Relaxed structures: amorphous SiO2/HfO2 with an oxide layer of 75% Ca and 25% Ge

Each slab has the added oxide between SiO2 below and HfO2 above. Learned potentials melted, quenched and relaxed it. DFT then relaxed only its middle, for up to 12 steps.

A slab (Ca6Ge2Hf24O106Si24), relaxed in r2SCAN:
162
Lattice="10.5 0 0 0 10.5 0 0 0 29" pbc="T T F"
O 8.869 8.301 5.466
O 10.175 5.834 5.587
O 0.759 0.532 5.723
O 6.502 7.397 5.713
O 6.655 10.052 5.716
O 0.396 3.266 5.769
O 6.299 2.237 5.853
O 8.28 4 5.867
O 0.887 8.255 6.028
Si 7.415 8.677 6.11
Si 10.03 7.358 6.154
Si 9.808 4.388 6.262
O 5.803 4.938 6.265
Si 6.811 3.659 6.459
Si 0.844 1.93 6.574
Si 6.358 0.833 6.697
Si 0.954 9.727 6.709
Si 6.037 6.415 6.908
O 2.39 1.992 7.137
O 4.859 0.7 7.413
O 2.43 9.941 7.377
O 7.738 0.859 7.596
O 4.779 7.23 7.55
O 9.678 7.114 7.717
O 10.159 9.803 7.731
Si 3.263 0.778 7.848
O 10.222 1.77 7.774
O 7.6 8.695 7.753
O 9.866 4.404 7.877
O 6.827 3.411 8.056
O 7.197 6.24 8.067
Si 9.21 0.554 8.243
Si 8.287 7.394 8.485
O 2.878 5.903 8.618
O 4.265 3.652 8.875
Si 3.914 7.117 8.893
Si 5.824 3.446 9.284
O 1.546 3.799 9.256
Si 10.444 4.097 9.331
O 2.793 8.244 9.28
Si 2.99 4.467 9.423
O 3.16 1.009 9.462
O 8.993 0.42 9.844
O 6.005 2.018 10.007
O 8.515 7.658 10.024
O 9.659 2.981 10.212
O 4.893 7.061 10.199
O 6.018 4.601 10.4
O 10.084 5.275 10.444
Si 2.131 8.346 10.753
O 0.539 8.109 10.88
O 3.413 4.534 11.021
Si 3.096 0.74 11.051
Si 9.416 7.971 11.337
O 2.685 9.717 11.319
Si 8.757 0.459 11.45
Si 9.464 4.025 11.525
Si 5.897 1.732 11.591
Si 4.967 4.463 11.642
O 4.586 0.755 11.751
Si 4.572 7.198 11.811
O 2.88 7.262 11.764
O 2.019 1.539 11.947
O 8.792 9.393 11.893
O 7.283 0.986 11.983
O 8.114 3.799 12.29
O 9.902 1.158 12.365
O 5.353 3.072 12.378
Ca 0.936 6.005 12.449
O 9.25 6.991 12.546
O 0.156 4.009 12.611
O 4.984 5.784 12.579
O 5.259 8.356 12.614
Si 0.906 1.055 13.104
O 1.246 9.974 13.427
Ca 7.412 8.357 13.777
Ca 3.97 9.856 13.805
Ca 9.34 3.062 14.161
O 1.013 7.208 14.315
O 0.844 1.913 14.425
Ge 1.051 8.891 14.855
O 3.923 1.242 15.05
O 6.159 9.973 15.059
O 2.674 4.92 15.161
O 6.51 7.303 15.424
Ca 4.745 5.922 15.47
O 2.693 9 15.497
O 10.044 9.193 15.624
O 10.127 4.423 15.726
Hf 1.112 5.782 15.825
Ge 5.375 0.809 15.892
Ca 2.379 2.651 16.104
O 6.23 2.244 16.348
Hf 6.501 8.403 17.033
O 1.302 7.391 17.173
O 4.501 7.482 17.166
O 8.386 7.55 17.307
O 4.852 10.205 17.322
O 5.001 4.797 17.384
O 8.098 4.927 17.521
O 8.007 10.004 17.482
O 1.228 4.865 17.632
Hf 2.943 8.753 17.62
O 1.232 9.948 17.633
O 0.567 2.201 17.723
Hf 9.908 3.823 17.706
Hf 9.822 8.948 17.688
Hf 6.58 3.614 17.878
O 8.442 2.462 18.091
O 3.118 1.824 18.293
O 6.396 7.334 18.837
Hf 1.375 0.907 18.948
Hf 4.639 6.096 18.948
Hf 7.945 0.774 19.039
Hf 8.199 6.346 18.985
Hf 4.66 0.824 19.1
O 6.176 2.115 19.149
Hf 1.298 6.24 19.096
O 2.949 7.445 19.158
O 10.032 7.478 19.172
O 9.857 10.397 19.374
O 6.43 4.882 19.549
O 9.914 4.864 19.485
O 3.013 10.047 19.479
O 2.974 4.978 19.582
O 6.351 10.104 19.566
O 1.165 0.826 21.156
O 4.669 0.821 21.156
O 8.174 0.825 21.16
O 1.169 6.077 21.168
O 4.671 6.072 21.165
O 8.176 6.074 21.164
O 1.172 3.55 21.364
O 4.669 3.545 21.354
O 8.174 3.548 21.359
O 1.173 8.797 21.356
O 4.674 8.795 21.35
O 8.177 8.797 21.354
Hf 6.421 4.663 21.645
Hf 2.923 9.912 21.636
Hf 6.425 9.912 21.639
Hf 9.924 9.916 21.642
Hf 2.922 4.663 21.652
Hf 9.923 4.666 21.652
Hf 1.171 2.074 22.746
Hf 4.67 2.074 22.741
Hf 8.171 2.077 22.746
Hf 4.675 7.328 22.746
Hf 8.176 7.328 22.747
Hf 1.174 7.33 22.751
O 2.919 0.781 23.107
O 6.421 0.781 23.112
O 9.921 0.784 23.117
O 2.923 6.035 23.122
O 6.426 6.032 23.117
O 9.923 6.036 23.126
O 2.923 3.223 23.179
O 6.418 3.223 23.169
O 9.921 3.225 23.178
O 2.926 8.477 23.169
O 6.425 8.475 23.168
O 9.925 8.479 23.174

A slab (Ca6Ge2Hf24O106Si24), relaxed in r2SCAN:
162
Lattice="10.5 0 0 0 10.5 0 0 0 29" pbc="T T F"
O 4.819 0.511 5.391
O 5.513 8.206 5.542
O 2.461 5.691 5.554
O 10.147 10.12 5.63
O 2.208 0.648 5.718
O 3.628 3.132 5.745
O 5.112 5.533 5.731
O 7.657 6.452 5.696
O 1.726 8.403 5.657
O 7.354 10.024 5.658
O 10.402 6.494 5.924
Si 5.764 9.775 5.986
Si 3.611 1.467 6.067
Si 6.106 6.777 6.134
Si 1.202 9.896 6.137
Si 3.704 4.766 6.157
Si 1.471 6.856 6.192
Si 8.765 9.824 6.475
Si 8.962 6.721 6.666
O 8.879 8.307 7.071
O 5.441 9.821 7.593
O 8.666 0.412 7.665
O 3.866 1.414 7.667
O 6.324 6.992 7.74
O 1.096 9.805 7.741
O 8.414 3.063 7.812
O 3.632 4.993 7.778
O 1.766 6.825 7.801
O 8.94 5.704 7.946
Si 5.03 0.634 8.484
O 6.371 1.542 8.534
Si 7.987 1.631 8.462
Si 3.048 6.274 8.622
Si 8.961 4.293 8.742
O 4.09 7.516 8.821
O 0.04 3.918 9.103
Si 5.647 7.331 9.168
Si 0.811 10.318 9.208
O 0.969 1.373 9.36
O 8.963 1.696 9.827
O 4.39 0.367 9.88
O 6.336 8.608 9.858
Si 10.397 2.488 9.98
O 2.932 5.569 10.098
O 8.307 4.472 10.167
O 5.586 6.085 10.264
O 0.311 9.429 10.376
Ca 0.853 5.34 11.137
Si 4.308 5.448 11.147
O 9.902 7.033 11.313
O 0.426 2.908 11.412
Si 5.95 9.009 11.419
Ca 4.359 1.673 11.622
O 4.628 3.979 11.634
O 1.848 7.782 11.594
O 4.348 8.792 11.588
Ca 7.801 6.009 11.706
Si 0.296 8.293 11.699
O 6.303 0.025 11.901
O 6.859 7.967 12.23
O 3.844 6.411 12.355
Si 3.27 7.945 12.463
O 2.472 1.841 12.848
Si 1.266 2.886 12.883
O 1.552 4.467 13.069
O 10.478 9.008 13.096
O 6.463 5.846 13.549
Si 6.313 0.246 13.584
O 5.032 1.22 13.793
O 7.739 0.988 13.864
O 0.145 2.378 13.917
O 2.982 8.603 13.854
Ca 5.246 3.995 13.983
Ge 6.752 7.528 14.123
O 8.526 7.388 14.317
O 6.149 9.271 14.251
Ca 3.023 0.191 14.632
Ge 9.827 8.481 14.725
O 3.911 5.547 15.087
Ca 1.731 5.738 15.127
Si 8.24 0.742 15.419
O 9.181 9.923 15.407
Si 0.24 2.295 15.528
O 0.525 7.678 15.698
O 6.035 7.226 15.815
O 1.237 1.073 15.974
O 9.226 1.923 15.987
O 0.694 3.744 16.124
O 5.977 4.462 16.107
Si 5.131 5.865 16.059
O 6.856 0.683 16.199
O 4.795 6.125 17.644
O 2.199 5.923 17.685
O 4.919 2.337 17.81
O 10.196 5.956 17.848
O 2.325 9.378 17.767
O 5.03 9.435 17.831
O 10.299 9.395 17.868
Hf 1.111 0.483 18.029
O 7.446 2.486 17.988
O 7.335 5.92 18.016
O 7.538 9.328 17.954
Hf 6.192 0.645 18.116
O 1.961 2.44 18.117
Hf 6.195 4.056 18.123
Hf 0.993 4.31 18.12
Hf 0.826 7.671 18.061
Hf 6.232 7.748 18.193
O 9.964 0.912 19.186
O 9.925 3.981 19.314
Hf 3.572 2.401 19.365
Hf 8.788 5.919 19.371
Hf 3.518 5.977 19.353
Hf 3.631 9.409 19.366
Hf 8.881 9.439 19.378
Hf 8.686 2.416 19.507
O 4.665 4.231 19.472
O 4.683 0.669 19.645
O 4.75 7.641 19.632
O 9.956 7.669 19.609
O 2.175 0.547 19.809
O 2.162 4.332 19.837
O 2.16 7.638 19.751
O 7.447 0.639 19.853
O 7.43 4.186 19.905
O 7.462 7.683 19.876
O 3.337 2.42 21.508
O 8.589 2.421 21.526
O 3.332 5.919 21.507
O 8.585 5.924 21.525
O 3.338 9.433 21.509
O 8.593 9.43 21.526
O 0.807 2.42 21.712
O 6.064 2.422 21.718
O 0.804 5.919 21.708
O 6.059 5.924 21.712
O 0.81 9.422 21.713
O 6.065 9.425 21.717
Hf 1.925 0.672 21.994
Hf 7.179 0.673 22.011
Hf 1.921 4.17 21.991
Hf 7.175 4.173 22.008
Hf 1.919 7.671 21.99
Hf 7.174 7.673 22.009
Hf 4.584 2.422 23.098
Hf 9.841 2.418 23.108
Hf 4.583 5.922 23.096
Hf 9.839 5.918 23.107
Hf 4.587 9.425 23.096
Hf 9.844 9.42 23.109
O 0.491 0.669 23.529
O 3.293 0.677 23.469
O 5.733 0.672 23.53
O 8.548 0.673 23.487
O 0.486 4.169 23.526
O 3.29 4.173 23.465
O 5.73 4.175 23.526
O 8.543 4.171 23.482
O 0.487 7.667 23.524
O 3.29 7.674 23.459
O 5.729 7.673 23.527
O 8.544 7.673 23.482

A slab (Ca6Ge2Hf24O106Si24), relaxed in r2SCAN:
162
Lattice="10.5 0 0 0 10.5 0 0 0 29" pbc="T T F"
O 3.032 5.545 5.409
O 1.016 7.548 5.443
O 3.666 2.724 5.486
O 10.329 9.98 5.634
O 8.821 7.913 5.71
O 6.169 8.656 5.834
O 4.324 0.111 5.87
O 1.853 0.997 6.017
O 9.912 2.078 6.13
O 6.963 6.157 6.074
Si 2.386 6.914 6.091
O 3.54 8.05 6.071
Si 10.304 8.427 6.112
Si 3.625 4.202 6.175
Si 3.38 1.358 6.337
Si 7.364 7.682 6.377
Si 4.714 9.126 6.415
Si 0.332 0.782 6.452
O 5.187 4.408 6.542
O 7.902 3.769 6.562
O 10.488 4.592 6.854
Si 6.7 4.818 6.92
Si 9.413 3.357 6.997
O 2.556 3.998 7.399
O 1.871 6.428 7.574
O 10.494 8.426 7.742
Si 1.29 4.928 7.81
O 3.558 1.579 7.944
O 7.48 7.823 7.977
O 4.841 9.188 8.016
O 0.295 0.471 8.056
O 6.757 5.049 8.531
O 9.469 2.91 8.558
Si 10.331 9.633 8.832
O 8.703 9.851 9.007
O 4.723 3.605 9.158
Si 4.22 2.063 9.295
O 0.907 4.562 9.338
Si 7.681 8.652 9.348
O 5.424 0.961 9.476
Si 4.995 9.873 9.479
Si 9.94 3.981 9.741
Si 6.203 4.126 9.777
O 9.065 5.331 10.001
O 6.304 9.117 10.064
O 0.428 9.423 10.282
O 3.602 9.786 10.326
O 3.215 1.878 10.534
O 7.247 2.965 10.466
O 8.415 7.767 10.467
O 5.73 5.099 10.97
O 9.86 3.219 11.147
Si 8.878 6.427 11.177
Si 3.121 0.486 11.418
O 9.294 0.806 11.439
Si 8.547 2.311 11.522
Si 0.089 10.294 11.641
O 1.557 0.429 11.918
O 10.2 6.66 12.087
O 7.762 5.997 12.282
Si 6.108 5.87 12.384
O 4.205 0.456 12.571
O 5.168 7.139 12.551
Ca 3.127 5.89 12.717
Ca 5.483 2.535 12.842
O 3.413 3.613 12.818
O 10.225 9.202 12.776
O 7.951 2.563 12.969
Si 10.448 7.709 13.348
O 5.915 4.769 13.553
O 1.427 7.347 13.875
Ca 5.242 9.325 13.896
Si 2.806 3.426 14.287
Ca 8.234 4.543 14.269
O 1.718 4.622 14.436
O 5.836 1.103 14.548
O 9.43 7.372 14.584
O 2.396 1.835 14.686
O 7.354 9.138 14.825
O 3.775 6.239 14.945
O 7.069 6.475 15.142
O 10.263 0.22 15.287
O 4.093 3.482 15.342
Si 7.989 7.78 15.369
Ca 7.995 0.82 15.513
Hf 1.977 6.326 15.611
Ge 0.969 1.347 15.71
Hf 5.46 5.3 15.711
Hf 4.456 1.391 15.807
O 6.954 3.819 15.823
O 3.99 9.935 15.841
O 0.368 2.952 15.987
O 2.07 7.894 16.885
O 8.383 7.889 16.965
O 1.777 0.643 17.132
O 5.056 7.07 17.136
O 5.755 1.802 17.237
O 1.462 5.243 17.295
Ca 0.109 9.17 17.364
O 8.797 2.411 17.541
Hf 3.898 8.698 17.529
O 5.348 4.633 17.616
O 8.81 4.994 17.554
O 8.519 10.279 17.576
Hf 10.431 3.776 17.752
O 5.743 9.647 17.788
Hf 7.082 3.538 17.872
Ge 7.345 9.001 18.18
O 0.037 7.39 18.868
O 3.694 2.055 19.017
O 0.348 2.292 19.032
Hf 5.143 6.063 19.03
Hf 5.378 0.931 19.063
Hf 1.999 1.077 19.12
Hf 8.942 1.07 19.113
Hf 1.809 6.293 19.081
Hf 8.854 6.312 19.086
O 3.505 7.431 19.136
O 7.138 7.493 19.125
O 3.552 10.042 19.26
O 7.049 2.131 19.388
O 7.077 4.929 19.512
O 0.115 10.272 19.473
O 0.084 4.926 19.553
O 3.493 4.989 19.568
O 7.264 10.129 19.638
O 1.843 0.809 21.189
O 5.35 0.811 21.184
O 8.853 0.805 21.193
O 1.839 6.056 21.189
O 5.348 6.056 21.185
O 8.845 6.055 21.189
O 1.843 3.532 21.378
O 5.346 3.535 21.378
O 8.844 3.528 21.378
O 1.847 8.784 21.381
O 5.351 8.786 21.369
O 8.853 8.781 21.381
Hf 0.092 4.651 21.671
Hf 3.594 4.652 21.671
Hf 7.097 4.652 21.672
Hf 0.1 9.904 21.678
Hf 3.6 9.903 21.667
Hf 7.104 9.904 21.667
Hf 1.845 2.067 22.77
Hf 5.347 2.069 22.767
Hf 8.846 2.067 22.774
Hf 1.844 7.318 22.77
Hf 5.347 7.321 22.762
Hf 8.846 7.316 22.771
O 0.101 0.779 23.15
O 3.602 0.779 23.135
O 7.098 0.78 23.137
O 0.094 6.027 23.141
O 3.595 6.032 23.135
O 7.098 6.03 23.141
O 0.094 3.219 23.198
O 3.595 3.22 23.198
O 7.095 3.221 23.202
O 0.097 8.469 23.206
O 3.601 8.471 23.192
O 7.095 8.471 23.193

A slab (Ca6Ge2Hf24O106Si24), relaxed in r2SCAN:
162
Lattice="10.5 0 0 0 10.5 0 0 0 29" pbc="T T F"
O 9.397 2.346 5.327
O 8.346 4.826 5.334
O 0.727 4.237 5.36
Si 9.644 3.925 5.729
O 1.41 1.772 5.796
O 10.32 10.194 5.818
O 6.551 6.678 5.94
O 3.377 3.662 6.004
Si 10.37 1.303 6.113
Si 1.814 3.294 6.207
O 2.364 9.515 6.322
Si 7.235 5.285 6.45
O 4.699 8.564 6.546
O 6.019 4.172 6.595
Si 0.819 9.331 6.772
O 4.219 6.012 6.865
Si 5.361 7.169 6.932
Si 4.443 4.417 6.988
O 0.429 7.787 7.101
O 9.6 4.135 7.315
Si 3.451 9.07 7.45
O 9.992 1.498 7.694
O 1.483 3.366 7.805
O 7.773 5.666 7.96
O 2.749 7.837 8.287
O 0.869 9.965 8.273
Si 0.24 4.218 8.434
Si 1.226 7.245 8.449
O 4.112 3.984 8.513
O 0.948 5.666 8.545
O 5.928 7.349 8.46
O 4.053 10.207 8.453
Si 10.428 0.563 8.948
Si 7.238 6.662 9.15
O 8.408 7.672 9.67
O 9.362 10.072 9.691
Si 4.559 0.388 9.818
O 9.944 3.829 9.764
O 0.54 7.869 9.755
O 4.034 1.901 9.944
O 6.156 0.442 10.027
O 0.763 1.333 10.034
Si 3.648 3.453 9.969
Si 9.649 8.552 10.221
O 2.1 3.463 10.526
O 6.749 5.916 10.492
O 8.156 2.101 10.724
O 3.794 10.075 11.001
Si 9.169 3.305 11.094
O 4.337 4.347 11.124
Si 1.246 2.274 11.232
Si 7.094 0.968 11.28
O 8.428 4.498 11.835
O 10.03 8.541 11.826
O 10.436 2.812 12.026
Si 7.272 5.619 12.007
O 7.738 10.297 12.079
O 2.095 1.323 12.222
O 6.064 1.794 12.286
Si 2.982 10.474 12.323
Si 4.466 4.542 12.725
O 2.112 9.17 12.737
O 6 5.019 12.89
O 7.756 6.827 12.914
Si 0.773 8.215 12.868
O 1.208 6.649 12.953
O 4.101 0.354 13.474
Si 5.095 1.695 13.547
O 4.178 3.088 13.475
O 3.544 5.659 13.461
Ca 8.293 8.896 13.527
Si 2.06 5.89 14.181
O 0.053 8.648 14.229
O 7.91 4.031 14.692
O 1.604 4.45 14.718
Ca 7.001 5.934 14.95
O 5.65 1.692 15.051
O 5.983 8.185 15.311
Ca 10.012 3.824 15.382
O 1.967 7.027 15.403
Ca 3.681 9.1 15.486
Ca 3.156 2.671 15.732
O 8.838 1.892 15.924
O 8.688 8.905 15.912
O 2.493 0.455 15.96
Hf 7.174 2.824 15.99
O 5.453 4.654 16.116
O 9.371 6.192 16.058
Hf 0.022 7.837 16.076
Ge 7.141 8.426 16.547
O 0.506 9.362 17.409
Ca 9.062 0.428 17.588
O 3.205 4.136 17.58
O 7.732 4.151 17.574
Ge 4.777 5.091 17.63
O 7.351 7.085 17.716
O 3.986 9.447 17.748
O 0.23 4.41 17.806
O 6.883 9.642 17.762
Hf 2.001 0.325 17.879
O 3.772 1.616 17.947
O 0.512 1.675 17.865
O 6.845 1.739 17.858
O 3.803 6.573 17.935
O 0.301 6.939 18.032
Hf 9.006 5.638 18.16
Hf 5.379 0.415 18.435
Hf 1.873 5.575 18.365
O 5.368 4.228 19.059
Hf 0.181 2.95 19.401
Hf 7.334 3.061 19.375
Hf 3.87 8.183 19.434
O 9.023 9.388 19.393
Hf 3.6 2.963 19.475
Hf 7.252 8.303 19.53
Hf 0.275 8.441 19.45
O 2.043 9.444 19.495
O 9.009 4.264 19.702
O 8.939 1.762 19.78
O 1.93 4.228 19.789
O 2.02 1.682 19.895
O 2.064 6.935 19.89
O 8.89 6.901 19.866
O 5.549 7.04 19.923
O 5.486 9.55 19.878
O 5.429 1.811 19.958
O 0.234 2.871 21.553
O 3.74 2.867 21.551
O 7.24 2.869 21.552
O 0.232 8.122 21.566
O 3.739 8.119 21.563
O 7.24 8.121 21.564
O 3.741 0.34 21.749
O 0.241 0.343 21.752
O 7.242 0.341 21.752
O 0.242 5.596 21.759
O 3.742 5.594 21.755
O 7.243 5.594 21.756
Hf 1.991 1.456 22.034
Hf 5.493 1.455 22.034
Hf 8.991 1.459 22.037
Hf 1.991 6.708 22.048
Hf 5.494 6.707 22.048
Hf 8.991 6.712 22.052
Hf 0.242 4.12 23.14
Hf 3.742 4.118 23.137
Hf 7.243 4.118 23.14
Hf 0.24 9.375 23.147
Hf 3.741 9.374 23.143
Hf 7.242 9.373 23.146
O 1.99 2.826 23.505
O 5.491 2.825 23.506
O 8.99 2.826 23.512
O 1.989 8.079 23.518
O 5.49 8.078 23.52
O 8.989 8.079 23.526
O 1.992 0.021 23.565
O 5.49 0.021 23.566
O 8.992 0.023 23.568
O 1.995 5.266 23.571
O 5.492 5.265 23.57
O 8.993 5.267 23.572

A slab (Ca6Ge2Hf24O106Si24), relaxed in r2SCAN:
162
Lattice="10.5 0 0 0 10.5 0 0 0 29" pbc="T T F"
O 9.19 0.723 5.319
O 6.332 1.3 5.298
O 3.861 0.31 5.462
O 1.359 10.039 5.545
O 3.289 8.157 5.725
O 3.444 5.372 5.878
Si 7.74 1.018 6.073
Si 2.856 9.693 6.108
Si 10.483 0.13 6.19
Si 4.929 1.329 6.152
O 4.402 2.863 6.232
Si 3.821 6.833 6.504
O 5.456 6.79 6.521
Si 3.469 4.04 6.827
O 7.414 4.981 6.791
O 1.947 3.514 6.877
O 8.003 7.577 6.887
O 7.447 10.14 6.854
O 9.841 3.925 7.025
O 0.426 1.409 7.06
O 7.867 2.301 7.059
O 9.927 9.384 7.063
Si 6.879 6.454 7.216
Si 0.567 2.962 7.452
Si 8.284 3.799 7.487
Si 8.409 9.022 7.492
O 5.157 0.792 7.686
O 3.045 9.826 7.738
O 3.082 6.84 7.983
O 3.98 4.497 8.332
O 5.314 8.679 8.506
Si 4.472 10.071 8.511
O 6.716 6.516 8.835
O 0.556 2.949 9.07
O 8.104 3.951 9.079
Si 3.335 5.76 9.136
O 8.279 9.181 9.084
Si 5.678 7.484 9.603
O 2.207 4.938 9.942
O 4.146 0.021 10.043
O 4.436 6.492 10.1
Si 1.675 3.359 10.166
O 2.936 2.33 10.267
Si 7.752 9.135 10.63
Si 8.223 4.062 10.694
O 6.425 8.203 10.819
O 7.373 0.15 11.044
O 8.644 2.541 10.991
O 9.96 0.419 11.123
Si 3.634 1.085 11.185
Ca 4.894 3.992 11.153
O 9.502 4.961 11.217
O 6.888 4.52 11.369
O 8.873 8.509 11.637
Si 8.549 1.124 11.67
O 1.094 3.408 11.654
O 1.168 8.317 11.752
Ge 10.342 9.421 11.937
O 4.787 1.844 11.991
O 2.603 0.378 12.241
Si 0.163 4.622 12.283
O 1.187 5.867 12.431
Si 1.533 7.33 13.018
O 4.177 4.751 13.052
O 8.249 1.297 13.231
O 3.152 7.428 13.24
O 0.284 10.113 13.462
Si 1.775 0.277 13.688
O 10.43 4.09 13.752
Ca 6.081 1.764 13.9
Ca 2.45 3.514 13.929
Ge 3.875 6.075 14.096
O 1.444 1.707 14.248
O 0.717 7.573 14.419
Ca 9.811 1.957 14.704
O 2.467 9.845 14.838
O 2.51 5.49 15.127
O 4.017 2.407 15.196
O 6.196 10.495 15.314
O 5.014 6.38 15.354
Ca 10.351 5.441 15.559
O 8.822 3.833 15.69
O 7.312 7.938 15.7
O 6.208 3.402 15.888
O 10.452 10.449 16.024
Hf 1.121 8.773 16.101
Ca 4.077 0.031 16.286
Si 6.881 9.404 16.25
Si 4.707 3.043 16.492
Si 7.626 3.665 16.689
Hf 6.209 6.739 16.896
O 2.923 8.166 16.986
Hf 2.635 5.937 17.119
O 0.738 6.94 17.145
O 1.191 4.382 17.156
O 5.654 8.881 17.322
O 8.006 9.932 17.327
O 4.106 4.275 17.397
O 4.788 1.849 17.566
O 7.905 2.335 17.575
O 7.335 5.043 17.552
Hf 10.023 0.351 17.909
O 4.48 6.541 18.194
O 0.53 9.19 18.193
O 0.509 1.975 18.252
O 7.48 7.382 18.402
O 3.471 10.366 18.624
Hf 3.987 8.473 18.876
Hf 0.773 3.808 18.98
O 2.255 5.578 19.183
O 9.967 5.571 19.212
Hf 7.412 9.303 19.242
Hf 0.557 7.362 19.254
O 8.765 0.351 19.541
O 6.147 0.479 19.506
Hf 4.298 1.423 19.464
Hf 7.602 2.013 19.507
Hf 4.286 4.819 19.549
Hf 7.971 5.979 19.657
O 2.762 3.084 19.81
O 5.68 3.01 19.899
O 9.187 3.235 19.949
O 2.337 8.153 19.942
O 6.074 5.461 19.956
O 9.224 8.077 19.969
O 5.71 8.455 20.002
O 0.612 1.682 21.578
O 4.109 1.682 21.58
O 7.611 1.682 21.579
O 0.613 6.933 21.582
O 4.11 6.932 21.583
O 7.608 6.934 21.583
O 0.61 4.204 21.771
O 4.11 4.204 21.776
O 7.611 4.204 21.774
O 0.61 9.453 21.773
O 4.113 9.456 21.772
O 7.609 9.454 21.776
Hf 2.359 3.086 22.064
Hf 5.86 3.087 22.064
Hf 9.36 3.086 22.063
Hf 2.361 8.336 22.066
Hf 5.859 8.335 22.069
Hf 9.36 8.336 22.068
Hf 0.611 0.421 23.16
Hf 4.112 0.421 23.161
Hf 7.611 0.419 23.162
Hf 0.611 5.669 23.161
Hf 4.109 5.67 23.164
Hf 7.61 5.67 23.162
O 2.359 1.71 23.536
O 5.861 1.704 23.531
O 9.36 1.706 23.532
O 2.36 6.96 23.539
O 5.857 6.955 23.539
O 9.36 6.957 23.536
O 2.357 4.519 23.59
O 5.861 4.515 23.593
O 9.361 4.516 23.591
O 2.362 9.77 23.589
O 5.859 9.764 23.598
O 9.361 9.766 23.594

A slab (Ca6Ge2Hf24O106Si24), relaxed in r2SCAN:
162
Lattice="10.5 0 0 0 10.5 0 0 0 29" pbc="T T F"
O 3.067 4.83 5.357
O 4.667 7.1 5.426
O 5.625 4.54 5.477
O 2.52 8.545 5.553
O 5.421 1.825 5.738
O 1.335 2.779 5.767
O 0.708 10.421 5.81
Si 4.436 5.567 5.872
O 0.04 7.7 5.887
O 4.965 9.688 5.87
O 9.241 5.176 5.998
O 7.597 3.036 6.237
Si 4.02 8.399 6.162
O 3.071 0.876 6.259
Si 5.995 3.208 6.342
Si 1.106 8.886 6.27
Si 1.522 1.25 6.373
Si 2.011 4.146 6.399
Si 4.64 0.647 6.504
Si 10.241 6.297 6.665
O 1.077 5.396 6.853
Si 8.636 4.002 6.967
O 4.352 5.691 7.492
O 9.753 3.099 7.708
O 2.792 3.655 7.753
O 3.855 8.33 7.792
O 1.115 1.322 7.918
O 5.402 3.393 7.867
O 1.316 8.785 7.897
O 5.012 0.699 8.088
O 7.817 4.798 8.123
O 9.558 6.74 8.085
Si 4.153 4.334 8.351
Si 10.461 2.067 8.726
Si 2.661 8.774 8.814
Si 8.626 5.834 9.053
O 9.417 1.061 9.405
O 2.948 10.221 9.409
Si 4.198 0.724 9.491
O 3.505 2.136 9.81
O 0.951 2.782 9.836
O 3.959 4.853 9.854
O 7.785 6.876 9.967
O 9.407 4.89 10.1
O 2.529 7.778 10.053
Si 8.645 0.54 10.749
O 1.343 5.322 10.735
O 5.957 8.536 10.681
O 8.521 9.374 10.658
Si 2.244 2.437 10.777
O 4.931 0.395 10.904
Si 7.5 8.119 10.942
O 7.371 1.328 11.142
Si 2.915 5.07 11.08
Si 10.424 4.785 11.331
Si 2.712 7.761 11.668
Si 5.183 9.512 11.708
O 2.83 3.604 11.76
O 1.718 1.369 11.893
O 9.769 0.647 11.986
O 10.336 3.294 11.985
O 3.419 6.303 11.976
O 3.796 8.868 12.179
Si 0.264 1.82 12.489
O 1.411 8.006 12.507
O 9.974 5.708 12.569
O 7.622 7.837 12.554
Ca 6.231 1.802 13.005
Ca 9.968 8.979 12.97
O 6.065 9.841 13.039
O 7.754 3.086 13.88
Si 7.014 8.701 13.892
O 0.169 1.981 14.098
Si 10.371 5.864 14.14
O 9.903 7.317 14.536
O 8.281 9.44 14.522
O 1.431 5.656 14.552
Ge 9.234 2.898 14.662
Ca 2.014 7.91 14.732
O 6.072 7.906 14.905
O 0.559 9.743 14.85
O 5.267 2.118 15.018
O 9.831 4.548 15.057
O 2.523 2.991 15.456
Ca 1.539 0.952 16.022
O 8.896 2.128 16.157
Ge 4.081 2.591 16.174
Hf 9.719 8.874 16.157
Hf 1.289 4.38 16.262
Ca 6.874 3.195 16.381
O 0.981 7.82 16.608
O 8.333 7.312 16.673
O 4.803 3.918 17.046
Hf 6.242 7.741 16.989
O 2.605 5.381 17.241
O 3.636 1.299 17.322
O 8.487 10.076 17.329
O 0.618 2.797 17.479
O 5.775 9.477 17.625
O 0.432 10.462 17.633
O 4.759 6.765 17.826
O 0.116 5.33 17.872
Hf 9.466 1.443 18.013
O 7.601 4.742 17.988
Hf 1.558 6.885 18.257
O 7.448 1.766 18.439
Hf 8.702 6.506 18.525
Hf 4.186 4.782 18.886
O 10.267 7.824 18.94
O 7.279 7.925 18.96
Hf 7.256 10.044 18.974
O 2.364 8.447 19.144
Hf 3.89 1.579 19.341
O 2.666 3.215 19.259
O 5.354 3.044 19.425
Hf 0.631 3.983 19.403
O 9.464 2.836 19.534
Hf 0.72 9.613 19.452
Hf 7.402 3.568 19.56
Ca 4.556 8.218 19.687
O 9.297 0.111 19.791
O 2.196 5.625 19.834
O 5.532 0.258 19.894
O 2.231 0.487 19.924
O 9.265 5.311 20.015
O 5.669 5.569 19.964
O 0.492 4.24 21.549
O 7.489 4.239 21.549
O 0.49 9.49 21.547
O 3.989 9.488 21.549
O 7.49 9.489 21.546
O 3.989 4.238 21.551
O 0.492 1.517 21.742
O 3.991 1.516 21.743
O 7.49 1.516 21.742
O 0.491 6.766 21.743
O 3.99 6.765 21.746
O 7.492 6.765 21.742
Hf 2.24 0.403 22.032
Hf 5.74 0.403 22.031
Hf 9.241 0.404 22.031
Hf 2.24 5.652 22.035
Hf 5.74 5.652 22.034
Hf 9.241 5.653 22.033
Hf 0.491 2.988 23.132
Hf 3.991 2.988 23.133
Hf 7.491 2.988 23.132
Hf 0.491 8.24 23.132
Hf 3.992 8.238 23.133
Hf 7.491 8.238 23.13
O 2.238 4.283 23.509
O 5.74 4.284 23.508
O 9.24 4.282 23.505
O 2.238 9.533 23.506
O 5.741 9.534 23.505
O 9.239 9.533 23.503
O 2.242 1.841 23.557
O 5.741 1.843 23.557
O 9.24 1.841 23.556
O 2.241 7.092 23.558
O 5.742 7.093 23.556
O 9.241 7.091 23.557
